Relaxed crystal structures

Mg2TcO4 (Imma), relaxed in HSE06:
{"group": "Imma", "cell": {"a": 5.958, "b": 5.993, "c": 8.626}, "sites": [["Mg", "4a", 0, 0, 0], ["Mg", "4e", 0, 0.25, 0.613], ["Tc", "4c", 0.25, 0.25, 0.25], ["O", "8h", 0, 0.018, 0.2458], ["O", "8i", 0.2345, 0.25, 0.0198]]}

K2OsO4 (P-62m), relaxed in r2SCAN:
{"group": "P-62m", "cell": {"a": 5.745, "c": 3.909}, "sites": [["K", "2d", "1/3", "2/3", 0.5], ["Os", "1a", 0, 0, 0], ["O", "1b", 0, 0, 0.5], ["O", "3f", 0.3127, 0, 0]]}

Mg2TcO4 (Imma), relaxed in r2SCAN:
{"group": "Imma", "cell": {"a": 5.971, "b": 6.102, "c": 8.545}, "sites": [["Mg", "4c", 0.25, 0.25, 0.25], ["Mg", "4e", 0, 0.25, 0.6381], ["Tc", "4a", 0, 0, 0], ["O", "8h", 0, 0.0176, 0.2342], ["O", "8i", 0.228, 0.25, 0.0026]]}

Na2OsO4 (P-62m), relaxed in r2SCAN:
{"group": "P-62m", "cell": {"a": 9.495, "c": 3.159}, "sites": [["Na", "1a", 0, 0, 0], ["Na", "2d", "1/3", "2/3", 0.5], ["Na", "3g", 0.695, 0, 0.5], ["Os", "3f", 0.3297, 0, 0], ["O", "3g", 0.1935, 0, 0.5], ["O", "3g", 0.4574, 0, 0.5], ["O", "6j", 0.4325, 0.2166, 0]]}

La2CuO4 (P6/mmm), relaxed in r2SCAN:
{"group": "P6/mmm", "cell": {"a": 6.206, "c": 3.399}, "sites": [["La", "2c", "1/3", "2/3", 0], ["Cu", "1b", 0, 0, 0.5], ["O", "1a", 0, 0, 0], ["O", "3g", 0.5, 0, 0.5]]}

Rb2OsO4 (P-62m), relaxed in HSE06:
{"group": "P-62m", "cell": {"a": 6.161, "c": 3.854}, "sites": [["Rb", "2d", "1/3", "2/3", 0.5], ["Os", "1a", 0, 0, 0], ["O", "1b", 0, 0, 0.5], ["O", "3f", 0.2908, 0, 0]]}

Rb2OsO4 (C2/m), relaxed in r2SCAN:
{"group": "C2/m", "cell": {"a": 13.756, "b": 6.099, "c": 6.58, "beta": 103.15}, "sites": [["Rb", "4i", 0.9314, 0.5, 0.2653], ["Rb", "4i", 0.2509, 0.5, 0.2995], ["Os", "4i", 0.0963, 0, 0.1837], ["O", "4g", 0, 0.189, 0], ["O", "8j", 0.1028, 0.2128, 0.3852], ["O", "4i", 0.2112, 0, 0.1139]]}

Cs2OsO4 (P63/mcm), relaxed in r2SCAN:
{"group": "P6_3/mcm", "cell": {"a": 6.527, "c": 7.713}, "sites": [["Cs", "4d", "1/3", "2/3", 0], ["Os", "2a", 0, 0, 0.25], ["O", "2b", 0, 0, 0], ["O", "6g", 0.2768, 0, 0.25]]}

Cs2OsO4 (Amm2), relaxed in r2SCAN:
{"group": "Amm2", "cell": {"a": 7.691, "b": 11.331, "c": 6.48}, "sites": [["Cs", "4d", 0, 0.1612, 0.478], ["Cs", "4e", 0.5, 0.1693, 0.5495], ["Os", "4c", 0.2493, 0, 0.0122], ["O", "2a", 0, 0, 0.0864], ["O", "2b", 0.5, 0, 0.9459], ["O", "8f", 0.2271, 0.1371, 0.8742], ["O", "4c", 0.2919, 0, 0.2845]]}
